Relaxed crystal structures

SnSb (Fm-3m), relaxed in PBE:
{"group": "Fm-3m", "cell": {"a": 6.19}, "sites": [["Sn", "4a", 0, 0, 0], ["Sb", "4b", 0.5, 0.5, 0.5]]}

GeSb (Fm-3m), relaxed in r2SCAN:
{"group": "Fm-3m", "cell": {"a": 5.769}, "sites": [["Ge", "4a", 0, 0, 0], ["Sb", "4b", 0.5, 0.5, 0.5]]}

YSb3 (Pm-3m), relaxed in r2SCAN:
{"group": "Pm-3m", "cell": {"a": 4.759}, "sites": [["Y", "1a", 0, 0, 0], ["Sb", "3c", 0, 0.5, 0.5]]}

ThSn4Sb5 (R-3m), relaxed in r2SCAN:
{"group": "R-3m", "cell": {"a": 4.378, "c": 54.985}, "sites": [["Th", "3a", 0, 0, 0], ["Sb", "6c", 0, 0, 0.2981], ["Sn", "6c", 0, 0, 0.4037], ["Sb", "6c", 0, 0, 0.1031], ["Sn", "6c", 0, 0, 0.1989], ["Sb", "3b", 0, 0, 0.5]]}

YSn4Sb5 (R-3m), relaxed in r2SCAN:
{"group": "R-3m", "cell": {"a": 4.358, "c": 53.714}, "sites": [["Y", "3a", 0, 0, 0], ["Sb", "6c", 0, 0, 0.2987], ["Sn", "6c", 0, 0, 0.4001], ["Sb", "6c", 0, 0, 0.1031], ["Sn", "6c", 0, 0, 0.2002], ["Sb", "3b", 0, 0, 0.5]]}

Ti2NbSb (P42/mmc), relaxed in r2SCAN:
{"group": "P4_2/mmc", "cell": {"a": 5.245, "c": 5.241}, "sites": [["Nb", "2e", 0, 0, 0.25], ["Sb", "2c", 0, 0.5, 0], ["Ti", "4k", 0.2479, 0.5, 0.5]]}

Ti2NbSb (Ama2), relaxed in r2SCAN:
{"group": "Ama2", "cell": {"a": 5.258, "b": 7.393, "c": 7.413}, "sites": [["Ti", "4a", 0, 0, 0], ["Ti", "4b", 0.25, 0.1293, 0.6126], ["Nb", "4b", 0.25, 0.8776, 0.3655], ["Sb", "4b", 0.25, 0.2557, 0.2426]]}

Ti2SnSb3 (Fmm2), relaxed in r2SCAN:
{"group": "Fmm2", "cell": {"a": 5.663, "b": 9.69, "c": 9.491}, "sites": [["Ti", "8b", 0.25, 0.25, 0.25], ["Sn", "4a", 0, 0, 0.1555], ["Sb", "4a", 0, 0, 0.8415], ["Sb", "8c", 0, 0.3475, 0.0007]]}

SnSb (Pm-3m), relaxed in r2SCAN:
{"group": "Pm-3m", "cell": {"a": 3.783}, "sites": [["Sn", "1a", 0, 0, 0], ["Sb", "1b", 0.5, 0.5, 0.5]]}
